Relaxed structures: Fm-3m TiN(100) on R-3m KSmS2(0001)

10 cells of TiN(100) on 6 of KSmS2(0001), with [001] along [2-1-10]; the film is strained by +1.0% and −2.8% in the plane and +0.6% along its normal. The learned potential PET-MAD placed the film on the substrate, for up to three pairs of terminations. DFT then relaxed up to 6 Å on each side of the interface, with the rest of the substrate held and the rest of the film rigid, and the same atoms of each slab alone.

The interface (18 K, 60 N, 36 S, 18 Sm and 60 Ti atoms), relaxed in r2SCAN+rVV10:
192
Lattice="4.1143 7.1262 0 -8.2287 7.1262 0 0 0 48" pbc="T T F"
K -2.057 3.595 6.584
K 2.057 3.595 6.584
K -2.057 10.722 6.584
S -0.001 2.396 8.393
S -6.172 5.921 8.44
S -2.058 5.921 8.44
S 2.056 5.921 8.44
S -4.115 9.523 8.393
S -0.001 9.523 8.393
Sm -6.173 8.286 9.832
Sm -2.058 8.286 9.832
Sm 2.056 8.286 9.832
Sm -4.118 4.771 9.897
Sm -0.004 4.771 9.897
Sm -4.118 11.898 9.897
S -0.001 0.022 11.317
S -2.058 3.542 11.318
S -4.115 7.148 11.317
S -0.001 7.148 11.317
S -6.173 10.668 11.318
S -2.058 10.668 11.318
K 0 2.375 13.436
K -6.171 5.939 13.436
K -2.057 5.939 13.436
K 2.057 5.939 13.436
K -4.114 9.502 13.436
K 0 9.502 13.436
S -4.114 4.751 15.561
S 0 4.751 15.561
S -6.171 8.314 15.561
S -2.057 8.314 15.561
S 2.057 8.314 15.561
S -4.114 11.877 15.561
Sm 0 0 17.079
Sm -2.057 3.563 17.079
Sm 2.057 3.563 17.079
Sm -4.114 7.126 17.079
Sm 0 7.126 17.079
Sm -2.057 10.689 17.079
S 0 2.375 18.597
S -6.171 5.939 18.597
S -2.057 5.939 18.597
S 2.057 5.939 18.597
S -4.114 9.502 18.597
S 0 9.502 18.597
K -4.114 4.751 20.722
K 0 4.751 20.722
K -6.171 8.314 20.722
K -2.057 8.314 20.722
K 2.057 8.314 20.722
K -4.114 11.877 20.722
S -2.059 3.581 22.855
S 2.055 3.583 22.854
S -4.115 7.11 22.855
S -0.003 7.11 22.856
S -2.058 10.706 22.856
S -4.116 14.236 22.855
Sm -4.116 9.479 24.347
Sm -0.002 2.353 24.351
Sm -6.171 5.966 24.399
Sm -2.061 5.963 24.398
Sm 2.056 5.967 24.394
Sm -0.001 9.479 24.35
S -4.118 4.74 25.9
S 0 4.749 25.898
S -6.172 8.323 25.872
S -2.06 8.317 25.879
S 2.058 8.32 25.877
S -4.114 11.872 25.9
K -2.056 3.542 27.671
K -6.165 10.691 27.664
K -2.07 10.65 27.668
N -3.53 3.103 30.616
N -0.659 3.806 30.619
N 2.225 4.516 30.62
N -5.184 8.807 30.64
N -2.298 9.522 30.62
N -3.115 12.357 30.634
N 0.166 0.96 30.657
N -4.354 5.951 30.658
N -1.478 6.662 30.655
N 1.403 7.372 30.656
Ti -1.681 2.014 30.823
Ti 1.188 2.732 30.835
Ti -2.509 4.895 30.829
Ti 0.37 5.598 30.797
Ti 3.258 6.306 30.793
Ti -6.208 7.02 30.793
Ti -3.329 7.732 30.791
Ti -0.446 8.438 30.796
Ti -4.149 10.582 30.828
Ti -1.26 11.304 30.838
Ti 0.169 0.954 32.836
N -1.682 2.028 32.807
N 1.196 2.741 32.812
Ti -3.532 3.095 32.83
Ti -0.655 3.813 32.829
Ti 2.225 4.528 32.826
N -2.506 4.882 32.81
N 0.373 5.591 32.795
Ti -4.357 5.958 32.836
N 3.254 6.303 32.794
Ti -1.475 6.666 32.832
N -6.208 7.019 32.795
Ti 1.401 7.37 32.831
N -3.327 7.733 32.793
N -0.447 8.445 32.795
Ti -5.179 8.796 32.832
Ti -2.299 9.509 32.827
N -4.151 10.582 32.807
N -1.269 11.296 32.813
Ti -3.122 12.368 32.831
Ti -1.684 2.03 34.9
Ti 1.197 2.744 34.901
Ti -2.504 4.88 34.901
Ti 0.376 5.591 34.898
Ti 3.255 6.303 34.898
Ti -6.208 7.018 34.899
Ti -3.328 7.734 34.898
Ti -0.449 8.445 34.898
Ti -4.151 10.582 34.9
Ti -1.271 11.293 34.901
N 0.168 0.96 34.963
N -3.534 3.099 34.962
N -0.654 3.812 34.961
N 2.226 4.524 34.96
N -4.356 5.951 34.963
N -1.476 6.663 34.961
N 1.403 7.374 34.961
N -5.18 8.8 34.962
N -2.3 9.513 34.961
N -3.122 12.363 34.962
Ti 0.168 0.961 37.081
N -1.681 2.029 37.05
N 1.199 2.742 37.05
Ti -3.535 3.099 37.081
Ti -0.655 3.812 37.081
Ti 2.225 4.524 37.081
N -2.504 4.88 37.05
N 0.376 5.592 37.05
Ti -4.357 5.95 37.081
N 3.256 6.305 37.05
Ti -1.477 6.662 37.081
N -6.207 7.017 37.05
Ti 1.403 7.375 37.081
N -3.327 7.73 37.05
N -0.447 8.443 37.05
Ti -5.18 8.8 37.081
Ti -2.3 9.513 37.081
N -4.15 10.581 37.05
N -1.27 11.293 37.05
Ti -3.123 12.363 37.081
N 0.17 0.959 39.188
Ti -1.683 2.027 39.167
Ti 1.197 2.74 39.167
N -3.533 3.097 39.188
N -0.653 3.809 39.188
N 2.227 4.522 39.188
Ti -2.506 4.878 39.167
Ti 0.374 5.59 39.167
N -4.356 5.947 39.188
Ti 3.254 6.303 39.167
N -1.476 6.66 39.188
Ti -6.209 7.016 39.167
N 1.404 7.373 39.188
Ti -3.329 7.728 39.167
Ti -0.448 8.441 39.167
N -5.179 8.798 39.188
N -2.299 9.511 39.188
Ti -4.151 10.579 39.167
Ti -1.271 11.291 39.167
N -3.121 12.361 39.188
Ti 0.172 0.958 41.178
Ti -3.531 3.096 41.178
Ti -0.651 3.809 41.178
Ti 2.229 4.521 41.178
Ti -4.354 5.947 41.178
Ti -1.474 6.659 41.178
Ti 1.406 7.372 41.178
Ti -5.177 8.797 41.178
Ti -2.297 9.51 41.178
Ti -3.12 12.36 41.178
N -1.679 2.029 41.372
N 1.201 2.742 41.372
N -2.502 4.88 41.372
N 0.378 5.592 41.372
N 3.258 6.305 41.372
N -6.205 7.017 41.372
N -3.325 7.73 41.372
N -0.445 8.443 41.372
N -4.148 10.581 41.372
N -1.268 11.293 41.372

The strained slab of Fm-3m TiN(100) alone (60 N and 60 Ti atoms), relaxed in r2SCAN+rVV10:
120
Lattice="4.1143 7.1262 0 -8.2287 7.1262 0 0 0 24" pbc="T T F"
N 0.17 0.964 6.637
N -3.532 3.102 6.637
N -0.652 3.815 6.636
N 2.228 4.527 6.637
N -4.355 5.952 6.637
N -1.475 6.665 6.637
N 1.405 7.378 6.637
N -5.178 8.803 6.637
N -2.298 9.515 6.637
N -3.121 12.366 6.637
Ti -1.681 2.033 6.811
Ti 1.199 2.746 6.811
Ti -2.504 4.883 6.811
Ti 0.376 5.596 6.811
Ti 3.256 6.309 6.811
Ti -6.207 7.021 6.811
Ti -3.327 7.734 6.811
Ti -0.447 8.447 6.811
Ti -4.149 10.585 6.811
Ti -1.269 11.297 6.811
Ti 0.171 0.964 8.83
N -1.681 2.033 8.799
N 1.199 2.746 8.799
Ti -3.532 3.102 8.83
Ti -0.652 3.815 8.83
Ti 2.228 4.527 8.83
N -2.504 4.884 8.799
N 0.376 5.596 8.799
Ti -4.355 5.953 8.83
N 3.256 6.309 8.799
Ti -1.475 6.665 8.83
N -6.207 7.022 8.799
Ti 1.405 7.378 8.83
N -3.326 7.734 8.799
N -0.447 8.447 8.799
Ti -5.178 8.803 8.83
Ti -2.298 9.516 8.83
N -4.15 10.585 8.799
N -1.269 11.297 8.799
Ti -3.121 12.366 8.83
Ti -1.681 2.033 10.895
Ti 1.199 2.746 10.895
Ti -2.504 4.884 10.895
Ti 0.376 5.596 10.895
Ti 3.256 6.309 10.895
Ti -6.206 7.021 10.895
Ti -3.327 7.734 10.894
Ti -0.447 8.447 10.895
Ti -4.149 10.585 10.895
Ti -1.269 11.297 10.895
N 0.17 0.965 10.961
N -3.532 3.102 10.961
N -0.653 3.815 10.961
N 2.227 4.528 10.961
N -4.355 5.953 10.961
N -1.475 6.665 10.961
N 1.405 7.378 10.961
N -5.178 8.803 10.961
N -2.298 9.516 10.961
N -3.121 12.366 10.961
N -1.68 2.033 13.049
N 1.2 2.745 13.049
N -2.503 4.883 13.049
N 0.377 5.596 13.049
N 3.257 6.309 13.049
N -6.206 7.021 13.049
N -3.325 7.734 13.049
N -0.446 8.446 13.049
N -4.148 10.584 13.049
N -1.268 11.297 13.049
Ti 0.17 0.965 13.079
Ti -3.533 3.103 13.079
Ti -0.653 3.815 13.079
Ti 2.227 4.528 13.079
Ti -4.356 5.953 13.079
Ti -1.476 6.666 13.079
Ti 1.404 7.379 13.079
Ti -5.179 8.804 13.079
Ti -2.299 9.516 13.079
Ti -3.122 12.367 13.079
N 0.171 0.963 15.187
Ti -1.681 2.031 15.166
Ti 1.199 2.744 15.166
N -3.531 3.101 15.187
N -0.651 3.813 15.187
N 2.229 4.526 15.187
Ti -2.504 4.882 15.166
Ti 0.376 5.594 15.166
N -4.354 5.951 15.187
Ti 3.256 6.307 15.166
N -1.474 6.664 15.187
Ti -6.207 7.019 15.166
N 1.406 7.376 15.187
Ti -3.327 7.732 15.166
Ti -0.447 8.445 15.166
N -5.177 8.802 15.187
N -2.297 9.514 15.187
Ti -4.15 10.583 15.166
Ti -1.27 11.295 15.166
N -3.12 12.365 15.187
Ti 0.173 0.962 17.176
Ti -3.53 3.1 17.176
Ti -0.65 3.812 17.176
Ti 2.23 4.525 17.176
Ti -4.353 5.95 17.176
Ti -1.473 6.663 17.176
Ti 1.407 7.376 17.176
Ti -5.176 8.801 17.176
Ti -2.296 9.513 17.176
Ti -3.118 12.364 17.176
N -1.678 2.033 17.371
N 1.202 2.745 17.371
N -2.501 4.883 17.371
N 0.379 5.596 17.371
N 3.259 6.308 17.371
N -6.204 7.021 17.371
N -3.324 7.734 17.371
N -0.444 8.446 17.371
N -4.147 10.584 17.371
N -1.267 11.297 17.371
